Relaxed crystal structures

Li2SrGe (Pmmn), relaxed in r2SCAN:
{"group": "Pmmn", "origin": 2, "cell": {"a": 4.656, "b": 6.266, "c": 6.312}, "sites": [["Ge", "2a", 0.25, 0.25, 0.2187], ["Sr", "2b", 0.25, 0.75, 0.4143], ["Li", "4e", 0.25, 0.5382, 0.9049]]}

Na2GeSi (C2/c), no spin, relaxed in r2SCAN:
{"group": "C2/c", "cell": {"a": 12.167, "b": 6.407, "c": 11.156, "beta": 117.59}, "sites": [["Na", "8f", 0.3547, 0.6644, 0.3511], ["Na", "8f", 0.6334, 0.9113, 0.4597], ["Si", "8f", 0.433, 0.1873, 0.3049], ["Ge", "8f", 0.5981, 0.4534, 0.3655]]}

Cs2GeSi (C2/c), no spin, relaxed in r2SCAN:
{"group": "C2/c", "cell": {"a": 14.619, "b": 7.408, "c": 13.325, "beta": 116.41}, "sites": [["Cs", "8f", 0.3598, 0.6574, 0.3518], ["Cs", "8f", 0.6438, 0.9223, 0.4679], ["Ge", "8f", 0.4357, 0.1858, 0.2939], ["Si", "8f", 0.5724, 0.4172, 0.3425]]}
